Relaxed point defects in SrGaSbO (Pnma)

Each is one defect in a periodic cell, named by the atoms that it adds and removes. Nearby atoms may have rearranged, and its site needn't be the most stable one. Unless it was free, the lattice is the bulk crystal's, which may come from another functional.

Ga in place of one O atom (Ga17O15Sb16Sr16, charge -2, atomic moments summing to 0.4 μB), loosely relaxed in r2SCAN+rVV10:
64
Lattice="0 8.4959 -6.6437 0 -8.4959 -6.6437 -13.9755 0 0" pbc="T T T"
Sr -7.543 -1.097 -11.705
Sr -0.558 -1.009 -11.406
Ga -9.664 1.068 -11.344
Sb -4.66 1.069 -10.991
Ga -11.156 -0.89 -10.825
Ga -11.15 3.026 -10.808
O -1.074 -3.128 -10.341
O -1.091 1.065 -10.299
O -12.712 -0.973 -9.739
O -12.711 3.103 -9.729
Ga -2.638 -3.142 -9.323
Ga -2.636 1.063 -9.274
Sb -9.248 -5.343 -8.888
Sr -13.148 -3.104 -8.731
Sb -9.208 -1.2 -8.75
Sr -13.209 1.063 -8.658
Sb -9.199 3.326 -8.749
Sr -13.159 5.23 -8.72
Sr -6.393 1.063 -8.005
Sr -6.371 -3.242 -7.938
Sr -6.364 5.371 -7.932
Sb -2.289 -5.276 -7.74
Sb -2.258 -1.056 -7.696
Sb -2.259 3.18 -7.689
Ga -9.83 -7.435 -7.251
Ga -9.579 1.062 -7.326
Ga -9.587 -3.256 -7.201
Ga -9.583 5.382 -7.204
O -5.946 -5.459 -6.966
O -5.854 -1.083 -7.005
O -5.861 3.208 -7.001
O -5.948 7.589 -6.962
O -8.05 1.061 -6.22
Sb -12.322 -7.429 -6.089
O -8.036 -3.285 -6.129
O -8.033 5.411 -6.128
Ga -4.325 -5.362 -6.018
Ga -4.31 -1.073 -5.965
Ga -4.316 3.2 -5.964
Ga -4.328 7.497 -6.012
Sb -11.7 -3.286 -5.651
Sb -11.615 1.059 -5.608
Sb -11.688 5.405 -5.648
Sr -7.662 -1.08 -5.291
Sr -7.667 3.204 -5.291
Sr -7.534 -5.268 -5.058
Sr -0.558 -5.359 -4.758
Sr -0.634 -1.133 -4.745
Sr -0.632 3.253 -4.745
Sb -4.697 -3.219 -4.382
Sb -4.693 1.066 -4.366
Sb -4.697 5.349 -4.382
Ga -11.214 -1.168 -4.099
Ga -11.214 3.282 -4.097
O -1.141 1.06 -3.821
O -1.079 -3.243 -3.689
O -12.82 -1.17 -3.131
O -12.82 3.288 -3.13
Ga -2.643 -3.231 -2.672
Ga -2.624 1.065 -2.677
Sr -13.155 1.058 -2.357
Sb -9.242 -1.028 -2.248
Sr -6.522 1.064 -1.509
Sb -2.298 -1.091 -1.1

Ga in place of one Sb atom (Ga17O16Sb15Sr16, charge -2), relaxed in r2SCAN+rVV10:
64
Lattice="0 8.4959 -6.6437 0 -8.4959 -6.6437 -13.9755 0 0" pbc="T T T"
Sb -11.725 1.088 -12.247
Sr -7.736 -1.106 -11.968
Sr -0.603 -1.05 -11.329
Sb -4.706 1.048 -11.016
Ga -11.296 -1.046 -10.658
Ga -11.109 3.185 -10.48
O -1.116 -3.178 -10.319
O -1.087 1.081 -10.316
O -12.856 -1.047 -9.605
O -12.787 3.184 -9.581
Ga -2.664 -3.184 -9.276
Ga -2.65 1.071 -9.3
Ga -9.11 3.186 -8.993
Sb -9.278 -5.309 -8.913
Sb -9.269 -1.011 -8.913
Sr -13.296 -3.17 -8.613
Sr -13.255 1.075 -8.596
Sr -13.252 5.294 -8.596
Sr -6.41 -3.171 -7.992
Sr -6.439 1.107 -8.044
Sr -6.439 5.266 -8.045
Sb -2.288 -5.314 -7.667
Sb -2.28 -1.049 -7.683
Sb -2.258 3.184 -7.679
Ga -9.712 -7.475 -7.363
Ga -9.711 -3.146 -7.362
Ga -9.645 1.325 -7.436
Ga -9.644 5.048 -7.436
O -5.912 -5.31 -6.991
O -5.899 -1.035 -7.004
O -5.854 3.186 -6.989
O -5.898 7.408 -7.005
O -8.16 -7.458 -6.302
O -8.158 -3.16 -6.304
O -8.135 1.098 -6.285
O -8.133 5.273 -6.286
Ga -4.354 -5.31 -5.961
Ga -4.346 -1.047 -5.972
Ga -4.307 3.186 -5.959
Ga -4.345 7.42 -5.974
Sb -11.731 -3.213 -5.607
Sb -11.685 1.054 -5.59
Sb -11.686 5.319 -5.59
Sr -7.765 -5.309 -5.287
Sr -7.736 -1.018 -5.319
Sr -7.643 3.185 -5.277
Sr -0.492 -5.311 -4.686
Sr -0.602 -1.077 -4.685
Sr -0.605 3.185 -4.668
Sb -4.704 -3.171 -4.372
Sb -4.711 5.306 -4.352
Sb -4.712 1.067 -4.349
Ga -11.294 -1.079 -4.016
Ga -11.317 3.186 -4.004
O -1.086 -3.208 -3.671
O -1.116 1.051 -3.675
O -12.854 -1.08 -2.962
O -12.86 3.186 -2.929
Ga -2.65 -3.198 -2.656
Ga -2.664 1.056 -2.634
Sb -9.273 -1.113 -2.27
Sr -13.296 1.043 -1.972
Sr -6.411 1.047 -1.348
Sb -2.281 -1.079 -1.041

Ga in place of one Sr atom (Ga17O16Sb16Sr15, charge +1), loosely relaxed in r2SCAN+rVV10:
64
Lattice="0 8.4959 -6.6437 0 -8.4959 -6.6437 -13.9755 0 0" pbc="T T T"
Sb -11.706 1.01 -12.233
Sr -7.744 -0.967 -11.976
Sr -0.655 -1.093 -11.345
Sb -4.686 0.984 -10.938
Ga -11.25 -1.161 -10.664
Ga -11.302 3.182 -10.721
O -1.162 -3.215 -10.313
O -1.087 1.042 -10.332
O -12.818 -1.143 -9.663
O -12.805 3.184 -9.615
Ga -2.73 -3.174 -9.295
Ga -2.631 1.043 -9.274
Sb -9.05 3.184 -9.315
Sb -9.278 -5.316 -9.015
Sb -9.194 -1.208 -8.899
Sr -13.28 1.026 -8.66
Sr -13.284 5.341 -8.661
Sr -13.383 -3.216 -8.604
Sr -6.296 -3.284 -7.982
Sr -6.242 1.005 -7.975
Sr -6.242 5.36 -7.974
Sb -2.497 -5.314 -7.657
Sb -2.299 -1.081 -7.677
Sb -2.261 3.184 -7.701
Ga -9.539 1.046 -7.505
Ga -9.54 5.321 -7.504
Ga -9.714 -7.285 -7.308
Ga -9.721 -3.342 -7.308
O -5.93 -1.187 -6.963
O -5.857 3.183 -7.029
O -5.928 7.551 -6.96
O -6.065 -5.313 -6.602
O -8.074 1.026 -6.359
O -8.076 5.34 -6.358
O -8.167 -7.038 -6.182
O -8.168 -3.587 -6.186
Ga -4.342 -1.092 -5.955
Ga -4.313 3.184 -5.973
Ga -4.34 7.456 -5.952
Ga -4.365 -5.312 -5.709
Sb -11.6 1.093 -5.716
Sb -11.603 5.279 -5.714
Ga -7.68 -5.312 -5.565
Sb -11.706 -3.142 -5.587
Sr -7.646 3.183 -5.366
Sr -7.741 -1.16 -5.327
Sr -0.65 -5.313 -4.687
Sr -0.656 -1.033 -4.705
Sr -0.657 3.184 -4.724
Sb -4.765 1.055 -4.39
Sb -4.766 5.311 -4.386
Sb -4.686 -3.119 -4.293
Ga -11.316 3.185 -4.085
Ga -11.253 -0.966 -4.021
O -1.088 -3.171 -3.693
O -1.161 1.087 -3.668
O -12.821 -0.986 -3.021
O -12.848 3.184 -3.021
Ga -2.731 1.046 -2.654
Ga -2.63 -3.172 -2.63
Sb -9.191 -0.918 -2.258
Sr -13.381 1.087 -1.96
Sr -6.304 1.15 -1.335
Sb -2.3 -1.053 -1.035

Ga in place of one Sr atom (Ga17O16Sb16Sr15, charge -1), loosely relaxed in r2SCAN+rVV10:
64
Lattice="0 8.4959 -6.6437 0 -8.4959 -6.6437 -13.9755 0 0" pbc="T T T"
Sb -11.677 1.072 -12.234
Sr -7.674 -0.984 -11.954
Sr -0.642 -1.062 -11.314
Sb -4.695 1.009 -10.989
Ga -11.299 -1.069 -10.63
Ga -11.251 3.185 -10.628
O -1.124 -3.191 -10.31
O -1.082 1.079 -10.331
O -12.858 -1.058 -9.596
O -12.826 3.187 -9.602
Ga -2.686 -3.188 -9.283
Ga -2.65 1.057 -9.312
Sb -9.29 -5.306 -8.964
Sb -9.275 -1.082 -8.906
Sb -9.246 3.185 -8.908
Sr -13.336 -3.182 -8.594
Sr -13.312 1.073 -8.603
Sr -13.312 5.298 -8.599
Sr -6.331 -3.197 -8.003
Sr -6.408 1.073 -8.036
Sr -6.41 5.302 -8.034
Sb -2.319 -5.307 -7.66
Sb -2.265 -1.056 -7.69
Sb -2.267 3.187 -7.702
Ga -9.646 -7.37 -7.317
Ga -9.647 -3.248 -7.318
Ga -9.692 1.085 -7.319
Ga -9.692 5.287 -7.32
O -5.9 -5.305 -6.961
O -5.878 -1.053 -7.007
O -5.873 3.188 -7.014
O -5.878 7.428 -7.006
O -8.069 -7.328 -6.337
O -8.068 -3.292 -6.335
O -8.135 1.038 -6.269
O -8.136 5.339 -6.271
Ga -4.316 -1.045 -5.977
Ga -4.317 3.186 -5.979
Ga -4.317 7.424 -5.977
Ga -4.367 -5.31 -5.875
Sb -11.671 -3.196 -5.591
Sb -11.719 1.053 -5.582
Sb -11.717 5.315 -5.583
Ga -7.464 -5.291 -5.435
Sr -7.675 -1.134 -5.312
Sr -7.644 3.189 -5.315
Sr -0.579 -5.311 -4.7
Sr -0.644 -1.06 -4.67
Sr -0.65 3.187 -4.674
Sb -4.688 -3.13 -4.354
Sb -4.712 1.069 -4.371
Sb -4.72 5.306 -4.376
Ga -11.301 -1.058 -3.987
Ga -11.33 3.185 -4.005
O -1.08 -3.203 -3.689
O -1.125 1.069 -3.665
O -12.86 -1.068 -2.954
O -12.873 3.187 -2.945
Ga -2.646 -3.179 -2.667
Ga -2.687 1.068 -2.637
Sb -9.274 -1.044 -2.262
Sr -13.335 1.057 -1.953
Sr -6.331 1.08 -1.354
Sb -2.258 -1.066 -1.047

One O vacancy (Ga32O31Sb32Sr32, charge +2), relaxed in r2SCAN+rVV10:
127
Lattice="0 8.4959 13.2875 0 8.4959 -13.2875 -13.9755 8.4959 0" pbc="T T T"
Ga -11.262 15.83 -10.618
O -1.101 9.557 -10.366
O -12.852 15.932 -9.666
Ga -2.657 9.557 -9.322
Sb -9.291 11.686 -8.934
Sb -9.28 15.911 -8.873
Sr -13.361 13.798 -8.609
Sr -13.334 18.054 -8.629
Sr -6.333 9.558 -8.035
Sr -6.367 13.816 -8.022
Sb -2.274 7.423 -7.732
Sb -2.275 11.69 -7.731
Ga -9.674 13.777 -7.3
Ga -9.694 18.052 -7.298
O -5.863 11.691 -7.034
O -5.891 15.932 -7.002
O -8.099 9.557 -6.323
O -8.111 13.788 -6.282
Ga -4.298 7.408 -6.017
Ga -4.299 11.709 -6.016
Sb -11.702 13.8 -5.585
Sb -11.744 18.056 -5.605
Sr -7.6 11.667 -5.301
Sr -7.64 15.921 -5.278
Sr -0.67 7.435 -4.7
Sr -0.67 11.679 -4.701
Sb -4.673 9.558 -4.472
Sb -4.728 13.797 -4.38
Ga -11.326 11.666 -4.014
Ga -11.333 15.938 -4.002
Ga -11.333 20.173 -4.003
O -1.145 5.313 -3.674
O -1.143 9.557 -3.674
O -1.145 13.802 -3.675
O -12.858 11.668 -2.954
O -12.889 15.931 -2.97
O -12.889 20.178 -2.971
Ga -2.71 5.303 -2.654
Ga -2.713 9.557 -2.674
Ga -2.709 13.811 -2.654
Sb -9.209 7.386 -2.279
Sb -9.209 11.733 -2.279
Sb -9.293 15.942 -2.299
Sb -9.294 20.167 -2.299
Sr -13.37 13.806 -1.964
Sr -13.368 18.054 -1.958
Sr -13.37 22.303 -1.964
Sr -13.398 9.558 -1.931
Sr -6.08 9.558 -1.521
Sr -6.375 18.054 -1.402
Sr -6.324 5.304 -1.341
Sr -6.324 13.813 -1.34
Sb -2.287 3.184 -1.055
Sb -2.415 7.439 -1.05
Sb -2.287 15.93 -1.055
Ga -9.829 9.56 -1.016
Sb -2.416 11.675 -1.05
Ga -9.692 13.869 -0.677
Ga -9.689 18.054 -0.685
Ga -9.692 22.24 -0.678
O -5.872 15.946 -0.371
O -5.873 20.163 -0.371
O -6.043 7.521 -0.294
O -6.043 11.595 -0.295
O -8.126 18.053 0.333
O -8.127 5.235 0.35
O -8.128 13.882 0.351
Ga -4.315 3.174 0.658
Ga -4.422 7.454 0.7
Ga -4.424 11.663 0.7
Ga -4.314 15.943 0.657
Sb -11.724 13.827 1.025
Sb -11.716 18.055 1.035
Sb -11.725 22.282 1.023
Sb -11.241 9.558 1.121
Sr -7.748 7.274 1.395
Sr -7.749 11.841 1.393
Sr -7.6 15.982 1.385
Sr -7.601 20.126 1.385
Sr -0.67 3.218 1.948
Sr -0.672 7.451 1.934
Sr -0.672 11.664 1.934
Sr -0.67 15.897 1.947
Sb -4.747 5.302 2.258
Sb -4.805 9.559 2.286
Sb -4.747 13.816 2.257
Sb -4.693 18.054 2.261
Ga -11.328 15.95 2.644
Ga -11.328 20.16 2.643
Ga -11.262 11.782 2.67
O -1.144 5.329 2.95
O -1.144 13.785 2.95
O -1.189 9.558 2.962
O -12.852 11.68 3.622
O -12.891 15.94 3.663
O -12.891 20.169 3.662
Ga -2.702 5.325 3.982
Ga -2.735 9.557 4.01
Ga -2.701 13.787 3.981
Sb -9.279 11.696 4.414
Sb -9.292 15.926 4.354
Sr -13.361 13.815 4.678
Sr -13.391 18.054 4.69
Sr -6.375 9.559 5.284
Sr -6.366 13.797 5.264
Sb -2.32 7.432 5.594
Sb -2.319 11.68 5.594
Ga -9.658 18.053 5.939
Ga -9.674 13.832 5.986
O -5.891 11.681 6.286
O -5.863 15.921 6.253
O -8.131 9.557 7.006
O -8.111 13.822 7.005
Ga -4.338 7.434 7.321
Ga -4.337 11.687 7.321
Sb -11.702 13.815 7.7
Sb -11.677 18.055 7.677
Sr -7.64 11.69 8.009
Sr -7.6 15.943 7.985
Sr -0.666 7.433 8.598
Sr -0.666 11.682 8.599
Sb -4.714 9.56 8.909
Sb -4.729 13.819 8.908
Ga -11.326 15.949 9.273
O -1.133 9.557 9.614
O -12.858 15.945 10.333
Ga -2.698 9.557 10.636
